Relaxed point defects in FeP4 (P21/c)

Each is one defect in a periodic cell, named by the atoms that it adds and removes. Nearby atoms may have rearranged, and its site needn't be the most stable one. Unless it was free, the lattice is the bulk crystal's, which may come from another functional.

P in place of one Fe atom (Fe23P97, charge +1), relaxed in r2SCAN:
120
Lattice="7.8293 0 6.8511 10.6312 0 -6.8582 0 13.6413 0" pbc="T T T"
P 10.083 3.87 -6.11
Fe 9.805 9.132 -6.038
P 11.569 12.08 -5.513
P 9.298 0.621 -5.219
P 11.201 7.556 -5.146
P 8.993 5.271 -4.766
P 10.731 2.36 -4.435
P 8.54 8.277 -4.434
P 13.163 8.3 -4.437
P 10.452 10.562 -4.353
P 8.308 12.858 -3.891
P 12.91 12.872 -3.901
P 12.349 3.954 -3.752
P 7.652 3.795 -3.612
Fe 5.329 6.81 -3.428
Fe 9.936 6.812 -3.439
P 7.607 9.799 -3.215
P 12.224 9.81 -3.213
P 6.908 0.757 -2.927
P 11.479 0.66 -2.849
Fe 4.485 11.322 -2.607
Fe 9.098 11.313 -2.604
Fe 13.714 11.328 -2.61
P 4.804 3.072 -2.507
P 14.007 3.073 -2.528
P 11.319 5.34 -2.456
P 6.722 5.352 -2.426
P 9.316 3.033 -2.333
P 6.263 8.358 -2.088
P 10.878 8.358 -2.09
P 15.499 8.375 -2.088
P 4.073 6.094 -1.723
P 8.684 6.092 -1.717
P 13.295 6.095 -1.743
P 5.862 12.899 -1.702
P 15.094 12.913 -1.708
P 10.477 12.833 -1.64
P 3.701 1.545 -1.354
P 12.865 1.541 -1.353
P 8.216 1.511 -1.27
P 12.458 12.138 -0.97
P 3.222 12.178 -0.997
P 7.829 12.166 -0.994
P 17.058 12.17 -1.012
P 5.144 9.887 -0.933
P 9.758 9.875 -0.925
P 14.375 9.884 -0.926
Fe 5.449 4.502 -0.816
Fe 10.052 4.504 -0.8
Fe 14.664 4.496 -0.84
P 3.026 7.599 -0.503
P 7.635 7.583 -0.491
P 12.25 7.569 -0.492
P 16.862 7.584 -0.49
P 16.141 2.98 -0.257
P 2.347 3.022 -0.244
P 6.903 2.97 -0.179
P 11.543 2.983 -0.209
Fe 4.609 0.002 0.015
Fe 13.829 0.002 -0.006
Fe 9.213 13.617 0.027
P 2.297 10.649 0.214
P 6.906 10.643 0.217
P 11.524 10.618 0.237
P 16.134 10.653 0.219
P 1.635 6.095 0.463
P 6.226 6.065 0.48
P 10.844 6.058 0.484
P 15.44 6.053 0.474
Fe 3.795 9.141 0.809
Fe 8.41 9.132 0.812
Fe 13.024 9.11 0.822
P 1.445 1.427 0.869
P 13.319 3.746 0.919
P 4.112 3.767 0.928
P 8.698 3.752 0.937
P 5.989 1.459 1.038
P 10.612 1.454 1.006
P 15.212 1.46 0.988
P 5.556 12.097 1.345
P 14.759 12.085 1.342
P 10.17 12.084 1.354
P 3.35 0.738 1.732
P 7.964 0.729 1.729
P 12.577 0.728 1.709
P 9.794 7.548 1.708
P 14.409 7.543 1.712
P 5.188 7.571 1.708
P 7.587 5.283 2.083
P 12.214 5.272 2.08
P 3.067 5.367 2.055
P 7.147 8.293 2.417
P 11.756 8.271 2.425
P 4.441 10.576 2.5
P 9.057 10.566 2.501
P 13.659 10.555 2.496
Fe 4.724 2.318 2.626
Fe 9.357 2.317 2.617
Fe 13.981 2.305 2.613
P 6.921 12.874 2.948
P 11.539 12.873 2.944
P 6.233 3.839 3.209
P 10.861 3.831 3.203
Fe 8.533 6.83 3.415
Fe 3.945 6.855 3.422
P 6.213 9.813 3.641
P 10.827 9.806 3.638
P 5.51 0.756 3.91
P 10.14 0.763 3.912
Fe 7.701 11.326 4.244
P 8.009 3.08 4.341
P 5.314 5.369 4.424
P 9.943 5.376 4.404
P 9.479 8.373 4.757
P 7.281 6.112 5.119
P 9.091 12.904 5.137
P 6.886 1.54 5.488
P 8.356 9.888 5.924
Fe 8.663 4.545 6.005
Fe 7.822 13.634 6.84

P in place of one Fe atom (Fe23P97, charge +3), loosely relaxed in r2SCAN:
120
Lattice="7.8293 0 6.8511 10.6312 0 -6.8582 0 13.6413 0" pbc="T T T"
Fe 9.808 9.129 -6.033
P 10.099 3.774 -5.947
P 11.662 11.945 -5.409
P 9.327 0.803 -5.064
P 11.185 7.542 -5.138
P 8.981 5.286 -4.77
P 8.53 8.275 -4.43
P 13.152 8.277 -4.437
Fe 10.752 2.289 -4.268
P 10.441 10.513 -4.31
P 8.321 12.855 -3.905
P 12.965 12.878 -3.882
P 7.635 3.835 -3.65
P 12.249 3.845 -3.651
Fe 9.925 6.819 -3.43
P 7.604 9.804 -3.212
P 12.233 9.778 -3.183
P 11.532 0.749 -2.93
P 6.919 0.764 -2.946
Fe 4.48 11.33 -2.611
Fe 9.107 11.319 -2.616
Fe 13.727 11.329 -2.605
P 4.792 3.073 -2.511
P 9.396 3.075 -2.497
P 14.011 3.072 -2.51
P 6.709 5.36 -2.428
P 11.316 5.361 -2.43
P 10.868 8.347 -2.069
P 6.257 8.361 -2.093
P 15.487 8.358 -2.086
P 4.061 6.091 -1.723
P 8.673 6.09 -1.719
P 13.282 6.095 -1.727
P 5.875 12.904 -1.719
P 10.483 12.899 -1.707
P 15.074 12.931 -1.716
P 3.678 1.542 -1.349
P 8.29 1.538 -1.348
P 12.893 1.552 -1.344
P 17.001 12.095 -1.087
P 3.241 12.17 -0.979
P 7.838 12.177 -1.006
P 12.447 12.174 -0.999
P 5.144 9.881 -0.932
P 9.752 9.884 -0.925
P 14.363 9.877 -0.928
Fe 5.434 4.504 -0.825
Fe 10.059 4.503 -0.826
Fe 14.667 4.511 -0.826
P 3.016 7.575 -0.49
P 7.626 7.584 -0.495
P 12.237 7.573 -0.481
P 16.856 7.577 -0.489
P 2.329 3.013 -0.253
P 6.938 2.993 -0.23
P 11.546 2.994 -0.217
P 16.134 3.041 -0.214
Fe 4.609 0 -0.004
Fe 9.229 -0.001 -0.006
Fe 13.848 0 -0.01
P 0.002 13.635 0.002
P 2.325 10.599 0.201
P 6.911 10.646 0.205
P 11.518 10.648 0.217
P 16.128 10.627 0.24
P 1.602 6.064 0.477
P 6.219 6.068 0.468
P 10.83 6.056 0.482
P 15.442 6.065 0.477
Fe 3.791 9.129 0.812
Fe 8.399 9.137 0.814
Fe 13.022 9.136 0.812
P 4.094 3.764 0.916
P 8.704 3.757 0.913
P 13.314 3.76 0.918
P 6.01 1.467 0.985
P 10.619 1.464 0.994
P 15.218 1.47 0.965
P 1.458 1.544 1.076
P 5.564 12.09 1.331
P 10.167 12.103 1.336
P 14.778 12.099 1.335
P 3.385 0.71 1.704
P 7.974 0.742 1.695
P 12.582 0.736 1.705
P 5.174 7.545 1.715
P 9.783 7.55 1.707
P 14.396 7.55 1.709
P 2.97 5.282 2.074
P 7.588 5.294 2.055
P 12.2 5.279 2.079
P 7.141 8.28 2.417
P 11.748 8.28 2.416
P 4.448 10.569 2.497
P 9.061 10.566 2.484
P 13.665 10.567 2.497
Fe 4.731 2.312 2.592
Fe 9.35 2.322 2.604
Fe 13.977 2.31 2.597
P 6.925 12.891 2.917
P 11.538 12.877 2.933
P 10.853 3.836 3.2
P 6.224 3.863 3.171
Fe 3.911 6.821 3.423
Fe 8.53 6.822 3.418
Fe 13.144 6.82 3.418
P 6.207 9.796 3.639
P 10.821 9.805 3.638
P 5.495 0.765 3.87
P 10.135 0.785 3.892
P 8.014 3.128 4.297
Fe 7.705 11.351 4.255
P 5.305 5.365 4.423
P 9.927 5.366 4.417
P 9.475 8.354 4.757
P 7.271 6.098 5.127
P 9.131 12.835 5.053
P 6.797 1.696 5.398
P 8.359 9.867 5.934
Fe 8.65 4.513 6.021

P in place of one Fe atom (Fe23P97, charge +2, atomic moments summing to 0.7 μB), loosely relaxed in r2SCAN:
120
Lattice="7.8293 0 6.8511 10.6312 0 -6.8582 0 13.6413 0" pbc="T T T"
Fe 9.803 9.13 -6.036
P 10.1 3.763 -5.947
P 11.66 11.955 -5.406
P 9.317 0.777 -5.056
P 11.186 7.545 -5.141
P 8.984 5.281 -4.773
P 8.53 8.274 -4.431
P 13.151 8.277 -4.437
Fe 10.751 2.293 -4.263
P 10.445 10.518 -4.312
P 8.307 12.863 -3.899
P 12.967 12.876 -3.882
P 7.635 3.834 -3.651
P 12.251 3.841 -3.654
Fe 9.927 6.815 -3.433
P 7.603 9.806 -3.218
P 12.231 9.776 -3.181
P 11.532 0.75 -2.935
P 6.9 0.762 -2.937
Fe 4.485 11.328 -2.613
Fe 9.101 11.32 -2.616
Fe 13.721 11.324 -2.606
P 4.793 3.071 -2.505
P 9.395 3.07 -2.501
P 14.012 3.071 -2.51
P 6.711 5.361 -2.431
P 11.317 5.357 -2.431
P 10.868 8.343 -2.072
P 6.258 8.364 -2.095
P 15.482 8.359 -2.088
P 4.062 6.092 -1.722
P 8.673 6.091 -1.722
P 13.282 6.093 -1.727
P 5.868 12.905 -1.71
P 10.482 12.901 -1.71
P 15.07 12.922 -1.722
P 3.679 1.542 -1.347
P 8.283 1.538 -1.348
P 12.895 1.55 -1.347
P 16.986 12.105 -1.082
P 3.237 12.178 -0.988
P 7.835 12.178 -1.005
P 12.445 12.173 -1.001
P 5.145 9.885 -0.933
P 9.753 9.884 -0.93
P 14.355 9.87 -0.93
Fe 5.443 4.511 -0.825
Fe 10.054 4.503 -0.825
Fe 14.667 4.509 -0.822
P 3.013 7.577 -0.49
P 7.627 7.587 -0.497
P 12.233 7.57 -0.482
P 16.855 7.578 -0.492
P 2.332 3.006 -0.241
P 6.939 2.994 -0.227
P 11.545 2.993 -0.22
P 16.135 3.03 -0.213
Fe 4.613 -0.001 0
Fe 9.229 0 -0.006
Fe 13.845 0.001 -0.013
P 0 13.639 -0.001
P 2.322 10.611 0.2
P 6.912 10.648 0.208
P 11.518 10.646 0.214
P 16.124 10.635 0.228
P 1.602 6.062 0.479
P 6.223 6.071 0.469
P 10.83 6.054 0.484
P 15.444 6.063 0.477
Fe 3.789 9.132 0.809
Fe 8.402 9.136 0.812
Fe 13.014 9.129 0.812
P 4.102 3.77 0.917
P 8.704 3.757 0.918
P 13.312 3.756 0.92
P 6.013 1.468 0.989
P 10.622 1.462 0.992
P 15.221 1.463 0.975
P 1.472 1.535 1.069
P 5.562 12.091 1.334
P 10.174 12.102 1.335
P 14.778 12.099 1.334
P 3.389 0.719 1.709
P 7.976 0.74 1.698
P 12.589 0.736 1.698
P 5.175 7.548 1.714
P 9.784 7.549 1.709
P 14.395 7.548 1.709
P 2.975 5.281 2.075
P 7.589 5.297 2.059
P 12.199 5.277 2.081
P 7.14 8.283 2.419
P 11.746 8.28 2.418
P 4.446 10.569 2.498
P 9.062 10.57 2.488
P 13.664 10.57 2.492
Fe 4.737 2.316 2.593
Fe 9.356 2.321 2.603
Fe 13.972 2.313 2.599
P 6.925 12.891 2.923
P 11.557 12.878 2.924
P 10.854 3.835 3.205
P 6.227 3.865 3.168
Fe 3.913 6.82 3.423
Fe 8.531 6.825 3.42
Fe 13.143 6.82 3.419
P 6.207 9.799 3.642
P 10.822 9.806 3.638
P 5.491 0.766 3.871
P 10.15 0.777 3.886
P 8.012 3.123 4.299
Fe 7.707 11.346 4.25
P 5.306 5.363 4.424
P 9.927 5.366 4.419
P 9.473 8.359 4.76
P 9.141 12.863 5.043
P 7.271 6.096 5.128
P 6.798 1.686 5.395
P 8.357 9.877 5.934
Fe 8.654 4.511 6.024

One Fe vacancy (Fe23P96), relaxed in r2SCAN:
119
Lattice="7.8293 0 6.8511 18.4606 0 -0.0071 15.6586 13.6413 13.7022" pbc="T T T"
Fe 4.613 0.003 0.009
Fe 18.47 0.042 0.05
P 17.124 0.648 1.716
P 3.349 0.743 1.73
P 7.974 0.73 1.717
P 12.574 0.737 1.699
Fe 4.738 2.319 2.62
Fe 9.354 2.318 2.614
Fe 13.975 2.299 2.605
P 19.223 0.785 3.786
P 5.514 0.768 3.914
P 10.13 0.779 3.92
P 14.739 0.753 3.906
P 8.012 3.077 4.348
P 12.637 3.074 4.346
P 21.83 3.099 4.325
P 17.254 3.028 4.483
P 20.652 1.558 5.427
P 16.083 1.527 5.547
P 6.883 1.551 5.507
P 11.519 1.555 5.514
Fe 8.673 4.52 6.018
Fe 13.282 4.509 6.033
Fe 22.506 4.501 6.022
Fe 17.885 4.516 6.059
P 10.179 3.029 6.628
P 19.37 2.996 6.631
P 23.987 2.982 6.615
P 14.75 2.985 6.654
Fe 21.622 0.004 6.817
P 23.303 6.024 7.337
P 9.457 6.069 7.332
P 14.057 6.064 7.33
P 18.675 6.062 7.335
P 25.809 3.705 7.672
P 23.037 1.434 7.827
P 9.237 1.474 7.808
P 18.435 1.462 7.849
P 21.159 3.741 7.766
P 11.942 3.776 7.79
P 16.535 3.761 7.786
P 13.826 1.466 7.875
P 22.246 7.525 8.561
P 26.856 7.55 8.562
P 13.014 7.569 8.567
P 17.621 7.553 8.564
P 24.711 5.207 8.938
P 15.418 5.288 8.939
P 20.047 5.276 8.928
P 10.855 5.341 8.955
P 14.98 8.296 9.274
P 19.59 8.276 9.273
P 24.207 8.264 9.271
P 28.825 8.295 9.269
P 27.965 3.887 9.941
P 14.064 3.837 10.064
P 18.688 3.829 10.053
P 23.356 3.773 10.078
Fe 16.365 6.828 10.272
Fe 20.991 6.808 10.269
Fe 25.608 6.802 10.269
Fe 11.775 6.856 10.284
P 14.046 9.822 10.502
P 18.657 9.814 10.49
P 23.264 9.799 10.481
P 27.884 9.815 10.489
P 22.393 5.336 11.266
P 27.004 5.333 11.253
P 13.142 5.369 11.284
P 17.766 5.371 11.264
P 26.535 8.348 11.608
P 17.306 8.366 11.613
P 21.921 8.351 11.61
P 31.158 8.368 11.622
P 15.118 6.102 11.982
P 19.735 6.094 11.979
P 24.351 6.084 11.983
P 28.968 6.097 11.974
P 18.883 12.185 12.71
P 23.492 12.17 12.697
P 28.083 12.18 12.672
P 32.721 12.19 12.71
P 16.183 9.89 12.781
P 20.798 9.886 12.77
P 25.41 9.883 12.763
P 30.029 9.891 12.77
P 18.682 7.592 13.213
P 23.297 7.585 13.211
P 27.909 7.578 13.21
P 32.527 7.579 13.225
Fe 24.874 13.629 13.707
P 17.955 10.649 13.921
P 22.567 10.644 13.917
P 27.181 10.641 13.908
P 31.788 10.652 13.927
Fe 19.454 9.141 14.516
Fe 24.068 9.136 14.515
Fe 28.676 9.12 14.51
Fe 33.297 9.133 14.519
P 21.216 12.103 15.047
P 25.83 12.101 15.036
P 30.374 12.079 15.027
P 35.07 12.093 15.051
P 29.302 10.547 16.193
P 20.098 10.579 16.206
P 24.715 10.578 16.199
P 33.935 10.57 16.201
P 31.747 12.824 16.616
P 27.193 12.88 16.646
P 22.582 12.883 16.653
P 36.4 12.888 16.652
Fe 27.969 11.329 17.945
Fe 32.571 11.315 17.931
Fe 37.204 11.333 17.937
Fe 23.363 11.347 17.963
P 29.349 12.909 18.85
P 33.941 12.915 18.814
P 38.575 12.924 18.845
P 24.739 12.924 18.863

Si in place of one P atom (Fe24P95Si, charge +1), loosely relaxed in r2SCAN:
120
Lattice="7.8293 0 6.8511 10.6312 0 -6.8582 0 13.6413 0" pbc="T T T"
Fe 9.816 9.082 -5.982
P 10.119 3.725 -5.93
P 11.578 12.086 -5.513
P 9.381 0.727 -5.146
P 11.184 7.505 -5.081
P 8.993 5.216 -4.754
P 8.549 8.237 -4.385
P 13.159 8.266 -4.403
P 10.466 10.558 -4.337
Fe 10.779 2.31 -4.249
P 8.339 12.876 -3.908
P 12.948 12.859 -3.918
P 12.331 3.775 -3.68
P 7.615 3.807 -3.647
Fe 9.957 6.667 -3.269
P 7.617 9.795 -3.186
P 12.228 9.795 -3.2
P 11.56 0.738 -2.96
P 6.928 0.761 -2.952
Fe 4.489 11.333 -2.616
Fe 9.111 11.312 -2.607
Fe 13.726 11.31 -2.602
P 14.075 3.036 -2.51
P 4.779 3.061 -2.509
P 9.405 3.078 -2.531
P 6.632 5.344 -2.462
P 11.514 5.305 -2.423
P 6.21 8.382 -2.083
P 15.514 8.366 -2.077
P 10.897 8.352 -2.035
P 4.036 6.089 -1.706
P 8.5 6.129 -1.699
P 13.384 6.109 -1.685
P 5.88 12.913 -1.716
P 10.499 12.903 -1.711
P 15.112 12.897 -1.702
P 3.67 1.535 -1.351
P 12.91 1.538 -1.382
P 8.305 1.539 -1.348
Fe 10.006 4.701 -1.004
P 3.22 12.182 -1.008
P 7.835 12.175 -1.007
P 12.461 12.174 -0.999
P 17.076 12.163 -0.997
P 5.119 9.905 -0.922
P 9.76 9.889 -0.913
P 14.391 9.883 -0.919
Fe 5.429 4.503 -0.818
Fe 14.714 4.51 -0.82
P 2.992 7.579 -0.472
P 7.55 7.627 -0.467
P 12.276 7.59 -0.466
P 16.875 7.562 -0.473
Si 11.528 3.055 -0.301
P 2.328 2.977 -0.216
P 6.943 2.99 -0.24
P 16.178 2.972 -0.22
Fe 4.621 0 -0.007
Fe 0.006 13.632 0.004
Fe 9.223 13.628 -0.009
Fe 13.859 13.625 0.002
P 16.152 10.641 0.235
P 2.292 10.65 0.219
P 6.899 10.662 0.214
P 11.537 10.654 0.225
P 1.603 6.031 0.51
P 15.478 6.04 0.499
P 6.192 6.057 0.494
P 10.827 6.109 0.459
Fe 3.773 9.126 0.825
Fe 8.389 9.142 0.813
Fe 13.042 9.128 0.827
P 4.109 3.732 0.919
P 8.706 3.778 0.902
P 13.309 3.778 0.916
P 1.405 1.445 0.999
P 6.029 1.46 0.995
P 10.604 1.482 0.961
P 15.24 1.454 0.999
P 5.556 12.1 1.344
P 10.169 12.102 1.339
P 14.796 12.098 1.348
P 3.368 0.717 1.708
P 7.983 0.722 1.701
P 12.566 0.751 1.677
P 14.409 7.521 1.735
P 5.166 7.556 1.725
P 9.781 7.574 1.705
P 3.01 5.264 2.081
P 7.594 5.291 2.077
P 12.183 5.28 2.066
P 7.136 8.285 2.428
P 11.743 8.298 2.421
P 4.441 10.567 2.504
P 9.053 10.576 2.498
P 13.686 10.566 2.504
Fe 4.767 2.307 2.602
Fe 9.351 2.326 2.595
Fe 13.972 2.313 2.609
P 6.93 12.874 2.944
P 11.539 12.894 2.925
P 6.257 3.821 3.204
P 10.844 3.832 3.202
Fe 3.941 6.819 3.438
Fe 8.536 6.824 3.42
Fe 13.11 6.824 3.419
P 6.214 9.811 3.644
P 10.819 9.821 3.64
P 5.532 0.748 3.913
P 10.128 0.762 3.895
Fe 7.704 11.318 4.246
P 8.012 3.065 4.355
P 5.341 5.351 4.426
P 9.915 5.352 4.428
P 9.471 8.363 4.767
P 7.295 6.086 5.139
P 9.086 12.908 5.14
P 6.898 1.529 5.511
P 8.359 9.877 5.933
Fe 8.661 4.499 6.046

Si in place of one P atom (Fe24P95Si, atomic moments summing to 1 μB), loosely relaxed in r2SCAN:
120
Lattice="7.8293 0 6.8511 10.6312 0 -6.8582 0 13.6413 0" pbc="T T T"
Fe 10.598 0.033 -6.804
Fe 9.801 9.136 -6.046
P 10.093 3.743 -5.949
P 11.572 12.121 -5.503
P 9.292 0.709 -5.139
P 11.186 7.552 -5.147
P 8.987 5.269 -4.778
P 8.535 8.282 -4.439
P 13.15 8.282 -4.437
P 10.458 10.575 -4.359
Fe 10.681 2.258 -4.281
P 8.287 12.862 -3.903
P 12.964 12.864 -3.908
P 12.231 3.806 -3.678
P 7.637 3.83 -3.648
Fe 9.93 6.817 -3.438
P 7.604 9.806 -3.221
P 12.223 9.807 -3.218
P 11.525 0.737 -2.969
P 6.906 0.764 -2.94
Fe 4.48 11.33 -2.614
Fe 9.094 11.32 -2.616
Fe 13.717 11.317 -2.61
P 4.803 3.08 -2.505
P 9.398 3.072 -2.481
P 14.009 3.061 -2.52
P 11.318 5.345 -2.442
P 6.716 5.361 -2.432
P 6.255 8.367 -2.091
P 10.872 8.362 -2.095
P 15.487 8.363 -2.096
P 4.063 6.097 -1.717
P 8.677 6.095 -1.724
P 13.282 6.083 -1.734
P 5.869 12.909 -1.709
P 10.482 12.9 -1.718
P 15.102 12.909 -1.715
P 12.884 1.538 -1.364
P 8.286 1.538 -1.341
P 3.692 1.557 -1.342
P 3.222 12.189 -0.995
P 7.834 12.178 -1.005
P 12.444 12.171 -1.011
P 17.064 12.185 -0.998
P 5.138 9.893 -0.931
P 9.753 9.886 -0.935
P 14.371 9.882 -0.935
Fe 5.461 4.517 -0.82
Fe 10.055 4.509 -0.82
Fe 14.66 4.506 -0.831
P 3.013 7.589 -0.49
P 7.629 7.586 -0.493
P 12.237 7.575 -0.498
P 16.855 7.582 -0.496
P 2.372 3.026 -0.249
P 6.943 2.993 -0.213
P 11.544 2.987 -0.222
P 16.15 2.987 -0.23
Fe 9.229 -0.001 -0.005
Fe 4.638 13.636 0
Fe 13.83 13.64 -0.015
P 11.519 10.649 0.209
P 2.29 10.665 0.219
P 6.908 10.652 0.212
P 16.135 10.653 0.207
P 1.602 6.067 0.478
P 6.227 6.065 0.482
P 10.83 6.062 0.48
P 15.444 6.056 0.473
Fe 3.786 9.139 0.816
Fe 8.401 9.136 0.81
Fe 13.015 9.128 0.803
P 4.113 3.763 0.922
P 8.707 3.757 0.932
P 13.311 3.754 0.92
Si 1.474 1.457 0.999
P 6.021 1.465 1.004
P 10.617 1.464 0.999
P 15.2 1.467 0.985
P 5.564 12.101 1.342
P 10.167 12.101 1.337
P 14.766 12.093 1.331
P 7.981 0.735 1.71
P 12.576 0.732 1.705
P 14.399 7.547 1.705
P 5.171 7.552 1.71
P 9.784 7.554 1.709
P 3.419 0.7 1.75
P 2.969 5.269 2.072
P 7.59 5.282 2.088
P 12.198 5.279 2.079
P 7.135 8.288 2.421
P 11.749 8.284 2.416
P 4.442 10.574 2.499
P 9.054 10.576 2.496
P 13.66 10.566 2.49
Fe 4.768 2.32 2.621
Fe 9.36 2.32 2.614
Fe 13.964 2.32 2.607
P 6.93 12.886 2.944
P 11.528 12.884 2.944
P 6.244 3.836 3.216
P 10.854 3.838 3.211
Fe 3.912 6.815 3.419
Fe 8.531 6.829 3.421
Fe 13.145 6.821 3.418
P 6.208 9.813 3.64
P 10.821 9.813 3.634
P 5.53 0.767 3.916
P 10.132 0.774 3.923
Fe 7.7 11.338 4.252
P 8.008 3.076 4.361
P 5.308 5.359 4.427
P 9.925 5.37 4.423
P 9.471 8.373 4.764
P 7.273 6.097 5.133
P 9.075 12.931 5.173
P 6.888 1.548 5.524
P 8.356 9.898 5.926
Fe 8.657 4.525 6.024
